Relaxed surfaces of ThZnAsN (R-3m)

Miller indices refer to the conventional cell with roughly a = 4.0 Å, c = 32.3 Å. A slab's termination, or an adsorbate's site, needn't be the most stable one. Unless it was free, the lattice is the bulk crystal's, which may come from another functional.

A (11-20) slab (12 As, 12 N, 12 Th and 12 Zn atoms), relaxed in r2SCAN+rVV10:
48
Lattice="7.0209 0 0 2.3403 10.6523 0 0 0 25.7538" pbc="T T F"
As 6.966 3.683 7.578
As 2.395 6.97 7.578
N 2.441 0.844 8.019
Th 4.628 1.381 7.978
Zn 2.188 4.534 8.026
Zn 7.173 6.118 8.026
Th 4.733 9.272 7.978
N 6.92 9.809 8.019
Zn 5.923 4.308 9.727
Zn 3.439 6.344 9.727
Th 1.177 1.499 9.81
As 3.556 3.626 9.817
As 5.805 7.026 9.817
Th 8.184 9.153 9.81
N 5.841 0.922 9.85
N 3.52 9.73 9.85
N 2.338 0.904 11.865
Th 4.674 1.448 11.887
As 7.026 3.658 11.854
Zn 2.361 4.411 11.854
Zn 7 6.242 11.854
As 2.335 6.994 11.854
Th 4.688 9.204 11.887
N 7.023 9.749 11.865
N 5.849 0.904 13.889
Th 1.163 1.448 13.867
As 3.516 3.658 13.9
Zn 5.871 4.411 13.9
Zn 3.49 6.242 13.9
As 5.845 6.994 13.9
Th 8.198 9.204 13.867
N 3.512 9.749 13.889
N 2.331 0.922 15.904
Th 4.687 1.499 15.944
As 7.067 3.626 15.937
As 2.294 7.026 15.937
Th 4.674 9.153 15.944
N 7.03 9.73 15.904
Zn 2.412 4.308 16.026
Zn 6.949 6.344 16.026
N 5.952 0.844 17.735
Zn 5.699 4.534 17.728
Zn 3.662 6.118 17.728
N 3.409 9.809 17.735
Th 1.118 1.381 17.776
Th 8.243 9.272 17.776
As 3.456 3.683 18.175
As 5.905 6.97 18.175

A (11-20) slab (18 As, 18 N, 18 Th and 18 Zn atoms), relaxed in r2SCAN+rVV10 with the first 24 atoms held:
72
Lattice="7.0209 0 0 2.3403 10.6523 0 0 0 31.834" pbc="T T F"
N 5.851 0.898 13.89
Th 1.17 1.451 13.89
As 3.51 3.636 13.89
Zn 5.851 4.409 13.89
Zn 3.51 6.244 13.89
As 5.851 7.016 13.89
Th 8.191 9.201 13.89
N 3.51 9.754 13.89
N 2.34 0.898 15.917
Th 4.681 1.451 15.917
As 7.021 3.636 15.917
Zn 2.34 4.409 15.917
Zn 7.021 6.244 15.917
As 2.34 7.016 15.917
Th 4.681 9.201 15.917
N 7.021 9.754 15.917
N 5.851 0.898 17.944
Th 1.17 1.451 17.944
As 3.51 3.636 17.944
Zn 5.851 4.409 17.944
Zn 3.51 6.244 17.944
As 5.851 7.016 17.944
Th 8.191 9.201 17.944
N 3.51 9.754 17.944
As 6.965 3.683 7.574
As 2.396 6.969 7.574
N 2.442 0.844 8.02
Th 4.629 1.38 7.977
Zn 2.187 4.533 8.024
Zn 7.174 6.119 8.024
Th 4.732 9.273 7.977
N 6.919 9.808 8.02
Zn 5.922 4.308 9.723
Zn 3.439 6.344 9.723
N 5.842 0.92 9.85
Th 1.177 1.502 9.812
As 3.555 3.623 9.814
As 5.806 7.029 9.814
Th 8.185 9.151 9.812
N 3.519 9.732 9.85
N 2.337 0.905 11.871
Th 4.675 1.442 11.882
As 7.019 3.661 11.852
Zn 2.356 4.407 11.851
Zn 7.005 6.246 11.851
As 2.342 6.991 11.852
Th 4.686 9.21 11.882
N 7.024 9.747 11.871
N 2.337 0.905 19.963
Th 4.675 1.442 19.952
As 7.019 3.661 19.982
Zn 2.356 4.407 19.983
Zn 7.005 6.246 19.983
As 2.342 6.991 19.982
Th 4.686 9.21 19.952
N 7.024 9.747 19.963
N 5.842 0.92 21.984
Th 1.177 1.502 22.022
As 3.555 3.623 22.02
As 5.806 7.029 22.02
Th 8.185 9.151 22.022
N 3.519 9.732 21.984
Zn 5.922 4.308 22.111
Zn 3.439 6.344 22.111
N 2.442 0.844 23.814
Zn 2.187 4.533 23.81
Zn 7.174 6.119 23.81
N 6.919 9.808 23.814
Th 4.629 1.38 23.857
Th 4.732 9.273 23.857
As 6.965 3.683 24.26
As 2.396 6.969 24.26
